Relaxed structures from a DFT study of an O vacancy holding one H in amorphous Ga-Zn oxide (Ga:Zn = 1:5)

They can include metastable forms and reference structures, such as a clean host or a free molecule. Learned potentials proposed many of the starting structures, and made any amorphous part.

A periodic cell (Ga12HO77Zn60, charge +1), relaxed in r2SCAN:
150
Lattice="12.4306 0 0 0 12.4306 0 0 0 12.4306" pbc="T T T"
O 6.337 6.396 0.086
O 4.791 3.193 0.18
Zn 5.005 5.15 0.711
Ga 7.641 7.515 0.729
Zn 5.859 1.672 0.833
O 9.195 6.559 0.79
Zn 0.372 1.581 0.934
Zn 3.171 2.41 0.92
O 5.531 10.387 0.888
Ga 3.937 11.299 0.998
Zn 10.059 2.965 1.094
Zn 0.491 7.132 1.111
O 0.86 9.065 1.149
Zn 10.128 11.997 1.331
O 4.209 0.697 1.4
O 9.991 9.982 1.559
O 11.875 0.169 1.879
O 1.635 2.727 2.007
O 3.846 7.874 1.982
Zn 10.331 6.016 2.242
Zn 11.695 9.417 2.218
O 8.387 12.033 2.218
O 11.16 4.196 2.251
O 7.307 8.458 2.284
Zn 5.351 9.069 2.362
Zn 0.658 4.347 2.464
O 4.597 4.948 2.521
O 1.652 6.011 2.503
Zn 2.322 9.065 2.466
O 11.606 7.419 2.631
O 3.148 10.816 2.573
Zn 8.369 10.151 2.749
O 6.27 1.876 2.799
O 9.018 2.607 2.761
Ga 3.491 6.373 2.939
Ga 7.979 1.113 3.126
Zn 4.73 0.677 3.207
Zn 5.542 3.599 3.501
Ga 12.25 12.393 3.666
O 9.076 6.027 3.763
Zn 2.019 2.344 3.924
Zn 8.571 4.15 3.87
Zn 7.922 7.552 3.897
O 12.003 10.525 3.934
Zn 11.052 2.896 4.024
Zn 0.471 6.941 3.969
O 1.466 0.551 4.24
O 5.316 9.633 4.207
O 1.768 8.321 4.288
O 0.537 3.586 4.4
O 10.931 0.986 4.475
O 3.838 3.02 4.487
Zn 3.79 10.753 4.454
O 3.999 6.526 4.744
O 8.74 9.263 4.659
Zn 10.489 9.762 4.827
O 7.945 0.39 4.866
O 6.891 4.049 4.852
O 4.847 0.084 4.957
Zn 5.191 8.147 5.334
O 10.03 3.949 5.373
Zn 10.189 5.896 5.374
Zn 0.899 9.664 5.403
Zn 3.925 4.706 5.496
O 12.166 6.163 5.635
O 6.919 7.256 5.567
Zn 9.671 0.546 5.816
Ga 6.468 0.096 5.871
Zn 4.414 1.904 5.938
O 2.474 10.751 5.857
Ga 0.651 4.518 5.963
Zn 2.587 7.244 5.977
Zn 1.755 0.114 6.12
Zn 6.575 5.502 6.167
Zn 7.764 3.086 6.425
O 2.284 5.214 6.414
O 11.562 9.437 6.406
Zn 8.314 8.245 6.549
O 6.211 1.852 6.682
O 9.765 7.001 6.925
O 2.901 1.482 6.964
O 0.078 0.043 7.069
O 9.227 1.979 7.053
Zn 11.723 7.625 7.108
O 4.373 8.29 7.099
Zn 10.53 3.404 7.228
O 1.533 8.336 7.171
O 4.948 4.806 7.293
O 0.121 3.479 7.411
Zn 3.041 9.709 7.385
Zn 11.366 11.062 7.368
O 6.48 11.696 7.5
O 7.791 4.736 7.598
O 9.546 11.638 7.613
Zn 0.148 1.557 8.187
Zn 3.226 4.93 8.193
O 7.588 8.847 8.29
Zn 7.976 10.719 8.285
Zn 9.366 5.72 8.381
Zn 6.531 1.26 8.479
Zn 5.618 8.178 8.485
Zn 9.607 0.921 8.629
Ga 3.339 1.501 8.705
Zn 6.286 4.901 8.794
Zn 0.065 4.954 8.918
O 11.997 6.964 8.929
O 10.542 4.308 8.969
Zn 1.463 7.716 8.986
O 3.513 10.698 8.955
Zn 5.239 11.455 9.107
O 1.955 5.841 9.208
O 4.887 0.939 9.422
O 1.667 1.132 9.454
O 3.227 3.26 9.53
O 6.321 6.677 9.539
O 11.163 1.451 9.565
O 8.011 1.292 9.688
Zn 7.937 7.844 9.971
H 6.271 3.769 10.167
O 9.484 6.663 10.191
O 6.892 11.138 10.237
Ga 1.66 2.689 10.528
O 4.933 8.813 10.516
Ga 3.31 9.731 10.524
Zn 10.941 3.165 10.637
O 0.432 3.962 10.633
Ga 11.283 7.274 10.604
O 1.81 8.727 10.577
Zn 4.561 3.825 10.807
Zn 7.725 2.793 10.982
Zn 1.8 5.764 11.141
Zn 5.073 6.952 11.097
Zn 1.838 12.324 11.09
Ga 7.883 12.428 11.124
Zn 11.191 0.28 11.171
O 11.105 8.971 11.154
O 0.182 11.512 11.342
O 3.75 5.55 11.519
Zn 6.236 9.873 11.637
O 9.216 3.677 11.737
Zn 9.109 5.513 11.677
O 7.883 8.759 11.742
Zn 0.439 9.668 11.723
O 9.493 11.748 11.708
O 0.098 6.467 11.795
O 3.206 11.124 11.753
O 1.933 1.669 12.023
Zn 9.629 9.728 12.066
O 7.326 1.344 12.213
O 11.201 1.972 12.312

A periodic cell (Ga12HO77Zn60, charge +1), relaxed in HSE06:
150
Lattice="12.4306 0 0 0 12.4306 0 0 0 12.4306" pbc="T T T"
O 6.336 6.393 0.092
O 4.782 3.193 0.19
Zn 4.995 5.152 0.716
Ga 7.635 7.513 0.732
Zn 5.862 1.685 0.829
O 9.177 6.55 0.793
Zn 0.369 1.569 0.937
Zn 3.169 2.373 0.92
O 5.529 10.383 0.887
Ga 3.941 11.292 0.993
Zn 10.065 2.981 1.088
Zn 0.491 7.145 1.104
O 0.856 9.073 1.143
Zn 10.121 11.989 1.336
O 4.225 0.683 1.394
O 9.99 9.98 1.556
O 11.872 0.16 1.885
O 1.635 2.717 2.006
O 3.839 7.873 1.984
O 11.164 4.202 2.247
Zn 10.327 6.024 2.24
Zn 11.697 9.423 2.221
O 8.389 12.035 2.235
O 7.303 8.453 2.282
Zn 5.345 9.068 2.365
Zn 0.665 4.339 2.459
O 4.605 4.965 2.53
O 1.653 6.009 2.496
Zn 2.321 9.069 2.459
O 11.606 7.422 2.619
O 3.159 10.816 2.569
O 6.28 1.878 2.792
O 9.019 2.61 2.758
Zn 8.374 10.145 2.751
Ga 3.487 6.378 2.941
Ga 7.988 1.12 3.128
Zn 4.775 0.654 3.193
Zn 5.537 3.598 3.503
Ga 12.248 12.389 3.667
O 9.079 6.032 3.762
Zn 2.012 2.342 3.924
Zn 8.579 4.154 3.872
Zn 7.926 7.558 3.898
O 11.996 10.525 3.939
Zn 11.059 2.901 4.023
Zn 0.472 6.942 3.952
O 1.455 0.553 4.246
O 5.308 9.622 4.21
O 1.759 8.322 4.286
O 0.542 3.595 4.399
O 10.937 0.989 4.472
O 3.839 3.024 4.493
Zn 3.793 10.75 4.456
O 3.986 6.528 4.743
O 8.75 9.265 4.656
O 6.897 4.046 4.846
O 4.869 0.078 4.949
O 7.943 0.405 4.869
Zn 10.498 9.755 4.855
Zn 5.191 8.139 5.343
O 10.038 3.952 5.369
Zn 10.195 5.896 5.368
Zn 0.905 9.664 5.412
Zn 3.911 4.712 5.499
O 12.169 6.166 5.625
O 6.921 7.253 5.565
Zn 9.671 0.569 5.809
Ga 6.475 0.105 5.879
Zn 4.411 1.883 5.921
O 2.478 10.754 5.859
Ga 0.645 4.523 5.959
Zn 2.577 7.246 5.974
Zn 1.747 0.111 6.124
Zn 6.583 5.496 6.155
Zn 7.755 3.087 6.431
O 2.271 5.216 6.414
O 11.57 9.443 6.425
Zn 8.309 8.236 6.553
O 6.207 1.851 6.685
O 9.767 6.999 6.918
O 2.91 1.473 6.966
O 0.074 0.036 7.078
O 9.229 1.986 7.053
Zn 11.72 7.623 7.107
O 4.381 8.297 7.105
Zn 10.532 3.408 7.226
O 1.541 8.342 7.176
O 4.942 4.817 7.288
O 0.119 3.482 7.402
Zn 3.048 9.711 7.384
Zn 11.37 11.054 7.414
O 6.483 11.707 7.505
O 7.794 4.74 7.594
O 9.551 11.633 7.628
Zn 0.148 1.549 8.191
Zn 3.209 4.916 8.185
O 7.594 8.853 8.291
Zn 7.971 10.727 8.296
Zn 9.372 5.724 8.381
Zn 6.521 1.257 8.483
Zn 5.621 8.189 8.496
Zn 9.599 0.923 8.624
Ga 3.336 1.509 8.702
Zn 6.283 4.921 8.775
Zn 0.064 4.95 8.921
O 11.993 6.966 8.927
O 10.546 4.313 8.962
Zn 1.456 7.711 8.983
O 3.523 10.686 8.962
Zn 5.235 11.467 9.115
O 1.951 5.84 9.206
O 4.877 0.946 9.42
O 1.672 1.136 9.452
O 3.22 3.258 9.533
O 6.322 6.682 9.542
O 11.156 1.452 9.56
O 8.008 1.287 9.688
Zn 7.939 7.848 9.973
H 6.262 3.771 10.16
O 9.486 6.666 10.193
O 6.887 11.144 10.248
Ga 1.659 2.68 10.529
O 4.928 8.808 10.525
Ga 3.311 9.725 10.527
Zn 10.948 3.161 10.636
O 0.441 3.956 10.633
Ga 11.284 7.278 10.598
O 1.812 8.732 10.567
Zn 4.547 3.819 10.821
Zn 7.74 2.782 10.986
Zn 1.796 5.76 11.133
Zn 5.081 6.946 11.102
O 11.1 8.972 11.139
Zn 1.839 12.318 11.086
Ga 7.884 12.429 11.123
Zn 11.188 0.283 11.168
O 0.181 11.514 11.322
O 3.749 5.548 11.521
Zn 6.236 9.867 11.639
O 9.223 3.684 11.729
Zn 9.102 5.518 11.676
O 7.882 8.755 11.747
Zn 0.436 9.67 11.708
O 9.489 11.751 11.704
O 0.093 6.472 11.788
O 3.205 11.115 11.755
O 1.93 1.663 12.018
Zn 9.631 9.728 12.065
O 7.321 1.338 12.207
O 11.203 1.968 12.317

A periodic cell (Ga12HO77Zn60, net moment 1 μB), relaxed in r2SCAN:
150
Lattice="12.4306 0 0 0 12.4306 0 0 0 12.4306" pbc="T T T"
O 10.919 1.435 0.26
Zn 5.742 1.73 0.728
Zn 5.548 5.137 0.678
O 9.458 6.651 0.683
Ga 7.941 7.667 0.676
Zn 2.996 2.317 0.79
O 5.542 10.411 0.803
Ga 3.931 11.288 0.939
Zn 0.31 1.362 0.995
Zn 10.067 2.977 1.082
Zn 0.289 7.28 1.121
O 0.976 9.126 1.123
Zn 10.152 12.225 1.186
O 4.128 0.73 1.304
O 10.16 10.131 1.443
O 3.977 7.892 1.95
O 12.204 12.174 1.915
O 1.538 2.635 2.004
Zn 12.017 10.111 2.019
O 11.249 4.171 2.178
Zn 10.408 5.998 2.218
O 7.443 8.54 2.212
Zn 0.777 4.396 2.347
O 4.764 4.927 2.348
Zn 5.458 9.138 2.312
O 8.566 12.076 2.317
O 1.77 6.022 2.49
Zn 2.437 9.036 2.481
O 3.218 10.845 2.567
O 6.175 1.857 2.699
O 8.898 2.678 2.663
O 11.642 7.387 2.708
Zn 8.615 10.185 2.706
Ga 3.616 6.326 2.808
Ga 7.894 1.161 3.017
Zn 4.645 0.673 3.154
Zn 5.556 3.581 3.471
O 9.092 6.01 3.697
Ga 0.004 12.41 3.731
Zn 8.005 7.582 3.827
Zn 2.067 2.414 3.928
Zn 11.242 3.067 3.903
Zn 8.58 4.14 3.872
Zn 0.587 6.968 3.945
O 12.157 10.563 4.046
O 11.091 1.149 4.235
O 5.354 9.657 4.16
O 1.619 0.607 4.312
O 1.872 8.357 4.317
O 0.671 3.729 4.381
O 3.879 3.059 4.486
Zn 3.858 10.798 4.483
O 4.08 6.485 4.635
O 8.874 9.249 4.595
O 6.89 4.002 4.84
Zn 10.649 9.668 4.769
O 4.897 0.156 4.929
O 7.903 0.627 4.851
Zn 5.226 8.139 5.238
O 10.123 3.967 5.265
Zn 10.247 5.934 5.295
Zn 9.726 0.939 5.471
Zn 3.93 4.729 5.503
O 6.968 7.285 5.473
Zn 0.974 9.662 5.491
O 12.203 6.22 5.638
Ga 6.504 0.128 5.936
Zn 4.442 1.907 5.941
Zn 2.684 7.268 5.931
O 2.55 10.797 5.902
Ga 0.699 4.596 5.989
Zn 6.605 5.531 6.071
Zn 1.78 0.138 6.208
Zn 7.711 3.035 6.431
O 2.321 5.3 6.464
Zn 8.349 8.297 6.474
O 11.597 9.453 6.459
O 6.195 1.815 6.853
O 9.771 7.018 6.856
O 12.421 0.085 6.97
O 2.904 1.565 6.977
O 9.279 1.986 6.99
O 4.417 8.225 7.025
Zn 10.556 3.46 7.121
Zn 11.69 7.63 7.129
O 4.929 4.855 7.242
O 1.611 8.36 7.164
O 6.397 11.371 7.28
O 0.153 3.508 7.395
Zn 3.141 9.688 7.378
Zn 11.256 11.104 7.379
O 7.817 4.761 7.453
O 9.531 11.55 7.96
Zn 0.036 1.563 8.16
Zn 3.263 4.977 8.246
O 7.616 8.774 8.241
Zn 9.316 5.766 8.318
Zn 7.899 10.686 8.342
Zn 5.7 8.098 8.389
Zn 9.421 0.931 8.612
Ga 3.251 1.59 8.739
Zn 6.313 4.824 8.693
Zn 6.301 1.949 8.818
O 10.5 4.358 8.816
O 12.014 6.927 8.937
Zn 1.468 7.661 8.914
Zn 5.25 11.56 8.873
Zn 0.093 4.933 8.988
O 3.556 10.638 8.972
O 1.995 5.813 9.336
O 4.783 0.931 9.41
O 1.572 1.135 9.41
O 6.418 6.596 9.451
O 11.042 1.471 9.551
H 6.093 3.49 9.585
O 3.109 3.276 9.672
O 7.925 1.441 9.787
Zn 8.025 7.843 9.919
O 6.832 11.153 10.12
O 9.481 6.574 10.203
Zn 10.677 3.212 10.422
O 5.049 8.737 10.502
Ga 3.431 9.644 10.518
Ga 1.478 2.665 10.563
O 0.134 3.803 10.612
Ga 11.274 7.151 10.646
O 1.992 8.502 10.623
Zn 11.162 0.173 11.01
Zn 1.809 12.232 10.959
Ga 7.845 12.408 11.031
Zn 5.305 6.878 11.051
O 11.192 8.878 11.124
O 0.159 11.379 11.135
Zn 4.196 3.773 11.213
Zn 2.086 6.323 11.242
Zn 7.631 2.721 11.411
O 9.469 11.692 11.478
Zn 0.532 9.567 11.627
Zn 6.299 9.906 11.563
Zn 8.779 5.506 11.716
O 3.916 5.683 11.671
O 7.994 8.851 11.652
O 3.144 11.036 11.729
O 9.271 3.67 11.757
O 0.209 6.499 11.817
O 1.699 1.517 11.994
Zn 9.777 9.809 11.96
O 5.896 3.436 12.131
O 6.836 6.346 12.343
O 7.318 1.039 12.4

A periodic cell (Ga12HO77Zn60, net moment 1 μB), relaxed in HSE06:
150
Lattice="12.4306 0 0 0 12.4306 0 0 0 12.4306" pbc="T T T"
O 10.914 1.427 0.267
Zn 5.761 1.721 0.722
Zn 5.542 5.124 0.67
O 9.448 6.649 0.688
Ga 7.934 7.66 0.679
Zn 2.988 2.295 0.805
O 5.539 10.411 0.805
Ga 3.933 11.285 0.934
Zn 0.302 1.363 1.001
Zn 10.059 2.974 1.077
Zn 0.221 7.324 1.079
O 0.957 9.14 1.118
Zn 10.138 12.226 1.19
O 4.144 0.721 1.294
O 10.16 10.139 1.444
O 12.198 12.188 1.936
O 1.535 2.624 2.014
O 3.972 7.884 1.954
Zn 12.019 10.147 2.025
O 11.25 4.157 2.175
Zn 10.396 5.978 2.217
O 7.44 8.532 2.209
Zn 0.778 4.386 2.348
Zn 5.45 9.135 2.313
O 8.557 12.078 2.325
O 4.801 4.947 2.361
O 1.799 5.987 2.52
Zn 2.432 9.026 2.468
O 3.223 10.838 2.557
O 6.184 1.856 2.694
O 8.894 2.676 2.666
O 11.644 7.351 2.693
Zn 8.614 10.183 2.704
Ga 3.628 6.321 2.818
Ga 7.898 1.163 3.022
Zn 4.678 0.658 3.139
Zn 5.555 3.575 3.474
O 9.089 6.011 3.696
Ga 12.427 12.415 3.749
Zn 8.01 7.589 3.83
Zn 2.058 2.413 3.939
Zn 11.243 3.066 3.909
Zn 8.583 4.141 3.878
Zn 0.605 6.949 3.914
O 12.148 10.572 4.055
O 5.347 9.648 4.16
O 1.605 0.61 4.327
O 11.088 1.148 4.253
O 1.864 8.354 4.312
O 0.665 3.725 4.388
O 3.88 3.061 4.491
Zn 3.855 10.791 4.478
O 4.084 6.486 4.642
O 8.882 9.256 4.589
O 7.897 0.62 4.85
O 6.894 3.998 4.838
Zn 10.653 9.671 4.798
O 4.907 0.151 4.92
Zn 5.233 8.136 5.248
O 10.123 3.97 5.266
Zn 10.253 5.934 5.285
Zn 9.711 0.939 5.474
Zn 3.918 4.734 5.505
O 6.974 7.282 5.473
Zn 0.979 9.66 5.489
O 12.206 6.221 5.624
Ga 6.501 0.13 5.937
Zn 4.436 1.891 5.93
Zn 2.681 7.272 5.926
O 2.553 10.794 5.901
Ga 0.691 4.599 5.984
Zn 6.609 5.525 6.063
Zn 1.779 0.131 6.216
Zn 7.703 3.038 6.437
O 2.309 5.3 6.46
Zn 8.346 8.285 6.479
O 11.604 9.456 6.473
O 6.192 1.812 6.848
O 9.774 7.014 6.847
O 0.001 0.073 7
O 2.912 1.557 6.983
O 9.277 1.993 6.989
O 4.426 8.234 7.031
Zn 10.555 3.46 7.121
Zn 11.691 7.623 7.115
O 4.922 4.86 7.239
O 1.621 8.363 7.167
O 6.403 11.387 7.287
O 0.148 3.513 7.389
Zn 3.145 9.689 7.375
Zn 11.276 11.091 7.427
O 7.814 4.764 7.455
O 9.539 11.546 7.968
Zn 0.044 1.56 8.173
Zn 3.244 4.965 8.234
O 7.624 8.781 8.244
Zn 9.319 5.768 8.313
Zn 7.899 10.693 8.345
Zn 5.703 8.115 8.399
Zn 9.424 0.933 8.605
Ga 3.252 1.595 8.74
Zn 6.305 4.845 8.68
Zn 6.299 1.937 8.813
O 10.503 4.365 8.812
O 12.012 6.933 8.926
Zn 1.463 7.659 8.911
Zn 5.252 11.566 8.882
Zn 0.093 4.932 8.989
O 3.568 10.629 8.975
O 1.992 5.816 9.333
O 4.777 0.935 9.408
O 1.583 1.146 9.419
O 6.413 6.608 9.457
O 11.038 1.475 9.551
H 6.099 3.496 9.586
O 3.107 3.278 9.664
O 7.923 1.435 9.78
Zn 8.019 7.846 9.927
O 6.833 11.159 10.13
O 9.482 6.582 10.198
Zn 10.683 3.221 10.414
O 5.044 8.743 10.516
Ga 3.431 9.647 10.519
Ga 1.488 2.667 10.569
O 0.143 3.799 10.609
Ga 11.271 7.162 10.624
O 1.994 8.509 10.614
Zn 11.158 0.178 11.012
Zn 1.808 12.237 10.966
Ga 7.852 12.411 11.024
Zn 5.311 6.887 11.062
O 11.188 8.878 11.123
O 0.16 11.383 11.109
Zn 4.21 3.783 11.19
Zn 2.084 6.326 11.232
Zn 7.633 2.718 11.4
O 9.469 11.69 11.469
Zn 0.531 9.577 11.607
Zn 6.301 9.907 11.567
Zn 8.791 5.513 11.715
O 3.92 5.682 11.665
O 7.993 8.847 11.662
O 3.141 11.033 11.73
O 9.269 3.674 11.75
O 0.195 6.507 11.797
O 1.691 1.521 11.997
Zn 9.775 9.811 11.964
O 5.895 3.427 12.124
O 6.833 6.346 12.348
O 7.333 1.038 12.39

A periodic cell (Ga12HO77Zn60, charge -1), relaxed in r2SCAN:
150
Lattice="12.4306 0 0 0 12.4306 0 0 0 12.4306" pbc="T T T"
O 4.794 3.175 0.027
O 6.135 6.602 0.177
Zn 4.977 5.107 0.592
Ga 7.607 7.538 0.711
Zn 5.897 1.739 0.786
O 9.06 6.443 0.758
O 5.557 10.384 0.831
Zn 3.217 2.399 0.85
Zn 0.466 1.44 0.986
Ga 3.977 11.316 0.981
Zn 10.24 2.925 1.132
Zn 0.505 7.112 1.091
O 0.862 9.05 1.142
Zn 10.155 12.023 1.297
O 4.284 0.71 1.399
O 9.999 9.989 1.527
O 11.949 0.026 1.916
O 1.705 2.675 1.997
O 3.816 7.902 1.958
Zn 10.296 5.973 2.155
Zn 11.692 9.409 2.201
O 11.238 4.204 2.277
O 7.334 8.487 2.284
Zn 5.357 9.058 2.303
O 8.475 12.045 2.318
O 4.596 4.922 2.439
Zn 0.729 4.304 2.456
O 1.666 5.997 2.473
Zn 2.316 9.092 2.48
O 3.16 10.839 2.545
O 11.58 7.384 2.578
Zn 8.406 10.149 2.748
O 6.331 1.946 2.76
O 9.119 2.598 2.818
Ga 3.512 6.369 2.872
Zn 4.811 0.758 3.217
Ga 8.013 1.146 3.162
Zn 5.572 3.65 3.494
O 9.083 6.01 3.733
Ga 12.255 12.331 3.713
Zn 2.063 2.293 3.926
Zn 8.597 4.123 3.939
Zn 0.453 6.934 3.926
Zn 7.933 7.536 3.879
Zn 11.082 2.866 4.012
O 12.013 10.462 3.972
O 5.296 9.625 4.148
O 1.468 0.518 4.254
O 1.735 8.315 4.279
O 0.584 3.547 4.388
Zn 3.829 10.814 4.43
O 10.945 0.95 4.502
O 3.875 2.99 4.466
O 3.995 6.533 4.674
O 8.759 9.238 4.668
O 7.89 0.523 4.94
O 6.902 4.02 4.888
Zn 10.502 9.729 4.869
O 4.882 0.143 4.962
O 10.118 3.972 5.343
Zn 10.202 5.918 5.337
Zn 5.194 8.154 5.293
Zn 3.902 4.714 5.432
O 6.918 7.246 5.541
Zn 0.91 9.627 5.475
O 12.17 6.173 5.615
Zn 9.649 0.575 5.835
O 2.506 10.736 5.837
Ga 0.642 4.511 5.937
Zn 2.591 7.237 5.947
Ga 6.455 0.132 6.012
Zn 4.447 1.946 5.986
Zn 1.753 0.078 6.133
Zn 6.542 5.511 6.209
O 2.266 5.228 6.366
Zn 7.655 3.045 6.523
O 11.539 9.445 6.481
Zn 8.297 8.235 6.551
O 2.881 1.467 6.93
O 6.153 1.807 6.93
O 9.746 6.972 6.915
O 9.227 2.034 7.037
O 0.063 0.008 7.061
Zn 11.671 7.61 7.137
O 4.385 8.254 7.064
Zn 10.538 3.437 7.194
O 4.902 4.814 7.159
O 1.558 8.352 7.156
O 6.381 11.327 7.312
O 0.14 3.452 7.381
Zn 3.105 9.709 7.37
Zn 11.284 11.09 7.416
O 7.745 4.743 7.621
O 9.486 11.711 7.67
Zn 0.071 1.538 8.168
Zn 3.229 4.897 8.155
O 7.627 8.814 8.309
Zn 7.935 10.724 8.307
Zn 9.319 5.683 8.394
Zn 5.653 8.153 8.443
Zn 9.421 1.043 8.671
Ga 3.241 1.468 8.686
O 10.578 4.319 8.921
Zn 6.221 4.74 8.872
Zn 0.074 4.939 8.897
O 11.979 6.976 8.95
O 3.55 10.756 8.908
Zn 5.305 11.593 8.924
Zn 6.169 2.209 8.973
Zn 1.444 7.714 8.972
O 1.929 5.826 9.146
O 4.786 0.936 9.441
O 1.577 1.083 9.443
O 11.086 1.438 9.546
O 3.104 3.228 9.474
O 6.312 6.622 9.492
O 7.906 1.504 9.785
Zn 7.928 7.77 9.969
O 9.447 6.568 10.227
O 6.917 11.218 10.196
O 4.963 8.827 10.436
Ga 1.643 2.639 10.536
O 1.865 8.747 10.529
Ga 3.358 9.774 10.461
Zn 11.021 3.133 10.649
Zn 4.685 3.8 10.573
O 0.44 3.938 10.639
Ga 11.221 7.177 10.637
Zn 5.039 6.947 11.021
Ga 7.88 0.095 11.096
Zn 11.199 0.221 11.119
Zn 1.815 5.718 11.092
Zn 1.82 12.264 11.056
O 11.091 8.885 11.195
O 0.172 11.416 11.231
Zn 7.927 2.921 11.265
H 7.307 4.482 11.301
O 3.742 5.512 11.429
Zn 8.757 5.364 11.642
Zn 6.256 9.902 11.551
O 7.886 8.762 11.71
Zn 0.449 9.588 11.685
O 3.219 11.118 11.745
O 9.473 11.749 11.674
O 0.137 6.451 11.773
O 9.634 3.676 11.868
O 1.966 1.595 12.008
Zn 9.62 9.743 12.028
O 7.484 1.356 12.363
O 11.306 1.763 12.384

A periodic cell (Ga12HO77Zn60, charge -1), relaxed in HSE06:
150
Lattice="12.4306 0 0 0 12.4306 0 0 0 12.4306" pbc="T T T"
O 4.789 3.174 0.045
O 6.143 6.593 0.182
Zn 4.969 5.109 0.603
Ga 7.604 7.534 0.714
Zn 5.899 1.743 0.786
O 9.051 6.438 0.761
O 5.553 10.38 0.833
Zn 3.216 2.366 0.853
Zn 0.464 1.433 0.986
Ga 3.979 11.309 0.977
Zn 10.242 2.94 1.122
Zn 0.504 7.124 1.084
O 0.856 9.058 1.136
Zn 10.143 12.012 1.307
O 4.294 0.695 1.395
O 9.996 9.988 1.528
O 11.936 0.031 1.923
O 1.703 2.669 1.996
O 3.81 7.897 1.961
Zn 10.293 5.982 2.157
Zn 11.692 9.413 2.204
O 11.238 4.207 2.273
O 7.33 8.48 2.282
Zn 5.351 9.056 2.306
O 8.467 12.045 2.329
Zn 0.73 4.298 2.451
O 4.599 4.937 2.451
O 1.665 5.995 2.468
Zn 2.315 9.094 2.47
O 3.169 10.836 2.542
O 11.581 7.388 2.568
O 6.338 1.944 2.756
O 9.117 2.598 2.815
Zn 8.406 10.143 2.752
Ga 3.505 6.372 2.876
Zn 4.848 0.736 3.205
Ga 8.02 1.15 3.164
Zn 5.566 3.644 3.495
O 9.086 6.015 3.734
Ga 12.248 12.331 3.714
Zn 2.053 2.296 3.925
Zn 8.603 4.128 3.935
Zn 0.453 6.934 3.911
Zn 7.936 7.541 3.881
Zn 11.084 2.871 4.013
O 12.003 10.466 3.974
O 5.289 9.612 4.152
O 1.455 0.523 4.256
O 1.725 8.317 4.276
O 0.585 3.557 4.386
Zn 3.83 10.806 4.431
O 10.947 0.952 4.503
O 3.874 2.997 4.472
O 3.98 6.534 4.675
O 8.767 9.241 4.662
O 7.889 0.526 4.939
O 6.906 4.019 4.878
Zn 10.509 9.725 4.894
O 4.898 0.135 4.954
O 10.119 3.973 5.342
Zn 10.203 5.915 5.336
Zn 5.194 8.144 5.302
Zn 3.888 4.72 5.44
O 6.919 7.242 5.539
Zn 0.915 9.626 5.48
O 12.171 6.175 5.607
Zn 9.646 0.589 5.832
O 2.507 10.739 5.838
Ga 0.635 4.515 5.932
Zn 2.579 7.237 5.947
Ga 6.461 0.134 6.012
Zn 4.441 1.924 5.97
Zn 1.747 0.078 6.132
Zn 6.548 5.503 6.201
O 2.253 5.228 6.37
Zn 7.652 3.046 6.521
O 11.545 9.45 6.496
Zn 8.29 8.225 6.554
O 2.886 1.462 6.932
O 6.152 1.806 6.918
O 9.745 6.972 6.911
O 9.227 2.038 7.038
O 0.063 0.003 7.07
Zn 11.662 7.609 7.137
O 4.394 8.263 7.071
Zn 10.539 3.437 7.194
O 4.898 4.828 7.156
O 1.566 8.36 7.159
O 6.39 11.345 7.319
O 0.136 3.456 7.371
Zn 3.11 9.711 7.368
Zn 11.296 11.083 7.456
O 7.751 4.744 7.615
O 9.496 11.704 7.679
Zn 0.077 1.532 8.173
Zn 3.22 4.888 8.153
O 7.635 8.82 8.309
Zn 7.934 10.73 8.314
Zn 9.323 5.687 8.397
Zn 5.655 8.166 8.457
Zn 9.425 1.041 8.665
Ga 3.242 1.478 8.683
O 10.583 4.325 8.915
Zn 6.224 4.758 8.861
Zn 0.075 4.938 8.898
O 11.976 6.979 8.947
O 3.561 10.742 8.915
Zn 5.305 11.596 8.93
Zn 6.174 2.188 8.962
Zn 1.438 7.713 8.969
O 1.927 5.829 9.144
O 4.777 0.937 9.435
O 1.586 1.089 9.442
O 11.087 1.443 9.542
O 3.102 3.227 9.477
O 6.315 6.632 9.497
O 7.91 1.49 9.782
Zn 7.93 7.776 9.973
O 9.45 6.574 10.228
O 6.917 11.22 10.208
O 4.958 8.823 10.45
Ga 1.646 2.633 10.536
O 1.864 8.755 10.519
Ga 3.359 9.769 10.465
Zn 11.028 3.136 10.646
Zn 4.677 3.791 10.592
O 0.452 3.934 10.637
Ga 11.223 7.184 10.632
Zn 5.05 6.94 11.029
Ga 7.883 0.094 11.096
Zn 11.199 0.232 11.123
Zn 1.813 5.714 11.084
Zn 1.824 12.262 11.051
O 11.088 8.889 11.179
O 0.173 11.425 11.218
Zn 7.927 2.914 11.256
H 7.297 4.487 11.29
O 3.741 5.51 11.435
Zn 8.764 5.363 11.643
Zn 6.256 9.896 11.556
O 7.887 8.759 11.718
Zn 0.446 9.595 11.671
O 3.217 11.11 11.747
O 9.473 11.754 11.674
O 0.131 6.455 11.767
O 9.628 3.671 11.855
O 1.963 1.592 12.003
Zn 9.623 9.744 12.029
O 7.473 1.351 12.351
O 11.314 1.775 12.383
